Relaxed structures: Cmcm YGe3(010) on Pnma Cr3C(010)

6 cells of YGe3(010) on 4 of Cr3C(010), with [20-1] along [001]; the film is strained by +3.0% and −3.4% in the plane and +0.2% along its normal. The learned potential PET-MAD placed the film on the substrate, for up to three pairs of terminations. DFT then relaxed up to 6 Å on each side of the interface, with the rest of the substrate held and the rest of the film rigid, and the same atoms of each slab alone.

The interface (C32Cr96Ge72Y24), relaxed in r2SCAN+rVV10:
224
Lattice="-8.9398 0 0 -4.4699 -10.374 0 0 0 46.08" pbc="T T F"
Cr -8.333 -8.814 6.806
Cr -3.863 -8.814 6.806
Cr -7.313 -6.215 6.804
Cr -2.843 -6.215 6.804
Cr -8.333 -3.627 6.806
Cr -3.863 -3.627 6.806
Cr -7.313 -1.028 6.804
Cr -2.843 -1.028 6.804
Cr -10.481 -7.944 7.709
Cr -6.011 -7.944 7.709
Cr -9.636 -5.356 7.709
Cr -5.166 -5.356 7.709
Cr -6.011 -2.757 7.709
Cr -1.541 -2.757 7.709
Cr -5.166 -0.169 7.709
Cr -0.696 -0.169 7.709
C -11.404 -9.709 7.819
C -6.934 -9.709 7.819
C -8.708 -7.116 7.817
C -4.238 -7.116 7.817
C -6.934 -4.522 7.819
C -2.464 -4.522 7.819
C -8.708 -1.929 7.817
C -4.238 -1.929 7.817
Cr -8.265 -8.74 9.021
Cr -3.795 -8.74 9.021
Cr -7.385 -6.145 9.025
Cr -2.915 -6.145 9.025
Cr -8.265 -3.553 9.021
Cr -3.795 -3.553 9.021
Cr -7.385 -0.958 9.025
Cr -2.915 -0.958 9.025
Cr -10.503 -9.455 9.791
Cr -6.033 -9.455 9.791
Cr -9.611 -6.862 9.791
Cr -5.141 -6.862 9.791
Cr -10.503 -4.268 9.791
Cr -6.033 -4.268 9.791
Cr -9.611 -1.675 9.791
Cr -5.141 -1.675 9.791
C -9.258 -8.432 11.05
C -4.789 -8.432 11.05
C -9.258 -3.245 11.05
C -4.789 -3.245 11.05
Cr -12.721 -10.216 11.074
Cr -8.252 -10.216 11.074
Cr -11.864 -7.622 11.076
Cr -7.394 -7.622 11.076
C -10.853 -5.839 11.052
C -6.383 -5.839 11.052
Cr -8.252 -5.029 11.074
Cr -3.782 -5.029 11.074
Cr -7.394 -2.436 11.076
Cr -2.924 -2.436 11.076
C -6.383 -0.652 11.052
C -1.913 -0.652 11.052
Cr -10.46 -9.47 12.34
Cr -5.991 -9.47 12.34
Cr -9.654 -6.877 12.34
Cr -5.184 -6.877 12.34
Cr -10.46 -4.283 12.34
Cr -5.991 -4.283 12.34
Cr -9.654 -1.69 12.34
Cr -5.184 -1.69 12.34
Cr -8.226 -8.684 13.066
Cr -3.756 -8.684 13.066
Cr -7.419 -6.091 13.066
Cr -2.949 -6.091 13.066
Cr -8.226 -3.497 13.066
Cr -3.756 -3.497 13.066
Cr -7.419 -0.904 13.066
Cr -2.949 -0.904 13.066
C -11.479 -9.714 14.334
C -7.042 -9.722 14.347
Cr -10.476 -7.91 14.338
Cr -6.024 -7.923 14.331
C -4.146 -7.13 14.336
Cr -9.631 -5.327 14.338
Cr -5.151 -5.328 14.337
C -7.023 -4.536 14.34
C -2.558 -4.531 14.341
Cr -6.011 -2.733 14.341
Cr -1.555 -2.721 14.34
C -8.618 -1.933 14.34
C -4.141 -1.947 14.34
Cr -5.152 -0.138 14.334
Cr -0.693 -0.135 14.336
C -8.609 -7.129 14.351
Cr -3.757 -8.697 15.614
Cr -7.425 -6.094 15.649
Cr -2.938 -6.093 15.632
Cr -8.232 -3.496 15.619
Cr -3.757 -3.506 15.645
Cr -7.399 -0.899 15.626
Cr -2.947 -0.908 15.63
Cr -8.239 -8.681 15.659
Cr -6.033 -9.463 16.349
Cr -10.451 -9.443 16.34
Cr -5.17 -6.889 16.317
Cr -10.463 -4.254 16.331
Cr -5.998 -4.3 16.328
Cr -9.627 -1.684 16.337
Cr -5.142 -1.664 16.333
Cr -9.666 -6.843 16.354
C -4.685 -8.504 17.507
C -9.162 -3.236 17.545
C -4.861 -3.244 17.543
C -2.014 -0.724 17.491
C -9.301 -8.405 17.619
C -6.391 -5.87 17.559
C -10.895 -5.806 17.576
Cr -7.322 -2.418 17.638
C -6.272 -0.634 17.607
Cr -12.592 -10.192 17.686
Cr -8.296 -10.212 17.747
Cr -11.866 -7.578 17.677
Cr -7.462 -7.606 17.69
Cr -8.213 -5.013 17.682
Cr -3.805 -4.999 17.687
Cr -3 -2.429 17.783
Cr -5.937 -9.59 18.69
Cr -5.166 -6.959 18.694
Cr -10.498 -4.164 18.722
Cr -9.536 -1.615 18.748
Cr -10.547 -9.412 18.863
Cr -9.661 -6.807 18.874
Cr -6.024 -4.346 18.861
Cr -5.153 -1.758 18.914
Ge -3.832 -3.832 20.018
Ge -3.055 -0.908 20.047
Ge -7.365 -2.571 20.12
Ge -7.002 -8.06 20.162
Ge -12.045 -7.556 20.201
Ge -8.084 -5.218 20.212
Ge -12.832 -10.119 20.259
Ge -9.936 -2.766 20.762
Ge -5.857 -0.407 20.815
Ge -9.463 -8.232 20.87
Ge -5.66 -5.921 20.852
Ge -10.68 -5.363 20.891
Y -1.481 -0.479 22.625
Y -5.184 -2.259 22.783
Y -7.516 -7.35 22.95
Y -11.252 -9.155 22.965
Y -3.726 -5.702 22.991
Y -8.946 -3.988 23.066
Ge -8.544 -10.021 23.804
Ge -4.921 -8.299 23.818
Ge -6.318 -4.783 23.846
Ge -2.621 -3.06 23.835
Ge -7.853 -1.377 23.823
Ge -10.1 -6.567 23.879
Ge -13.067 -10.007 25.456
Ge -9.342 -8.278 25.456
Ge -5.617 -6.549 25.456
Ge -10.832 -4.82 25.456
Ge -7.107 -3.091 25.456
Ge -3.382 -1.362 25.456
Y -6.735 -9.144 26.411
Y -11.95 -7.415 26.411
Y -8.225 -5.686 26.411
Y -4.5 -3.957 26.411
Y -9.715 -2.228 26.411
Y -5.99 -0.499 26.411
Ge -8.598 -10.006 28.652
Ge -11.205 -9.147 28.728
Ge -4.873 -8.277 28.652
Ge -7.48 -7.418 28.728
Ge -10.088 -6.548 28.652
Ge -3.755 -5.689 28.728
Ge -6.363 -4.819 28.652
Ge -8.97 -3.96 28.728
Ge -2.638 -3.09 28.652
Ge -5.245 -2.231 28.728
Ge -7.853 -1.361 28.652
Ge -1.52 -0.502 28.728
Ge -8.597 -10.011 31.12
Ge -4.872 -8.282 31.12
Ge -10.087 -6.553 31.12
Ge -6.362 -4.824 31.12
Ge -2.637 -3.095 31.12
Ge -7.852 -1.366 31.12
Ge -11.206 -9.141 31.196
Ge -7.481 -7.412 31.196
Ge -3.756 -5.683 31.196
Ge -8.971 -3.954 31.196
Ge -5.247 -2.225 31.196
Ge -1.522 -0.496 31.196
Y -13.066 -10.009 33.437
Y -9.341 -8.28 33.437
Y -5.617 -6.551 33.437
Y -10.831 -4.822 33.437
Y -7.106 -3.093 33.437
Y -3.382 -1.364 33.437
Ge -6.734 -9.144 34.389
Ge -11.949 -7.415 34.389
Ge -8.224 -5.686 34.389
Ge -4.499 -3.957 34.389
Ge -9.714 -2.228 34.389
Ge -5.989 -0.499 34.389
Ge -11.202 -9.143 36.019
Ge -7.477 -7.414 36.019
Ge -3.752 -5.685 36.019
Ge -8.967 -3.956 36.019
Ge -5.242 -2.227 36.019
Ge -1.517 -0.498 36.019
Y -8.595 -10.011 36.87
Y -4.87 -8.281 36.87
Y -10.085 -6.552 36.87
Y -6.36 -4.824 36.87
Y -2.635 -3.094 36.87
Y -7.85 -1.365 36.87
Ge -6.731 -9.151 39.33
Ge -11.946 -7.422 39.33
Ge -8.221 -5.693 39.33
Ge -4.496 -3.964 39.33
Ge -9.711 -2.235 39.33
Ge -5.986 -0.506 39.33
Ge -13.054 -10.003 39.373
Ge -9.329 -8.274 39.373
Ge -5.604 -6.545 39.373
Ge -10.819 -4.816 39.373
Ge -7.094 -3.087 39.373
Ge -3.369 -1.358 39.373
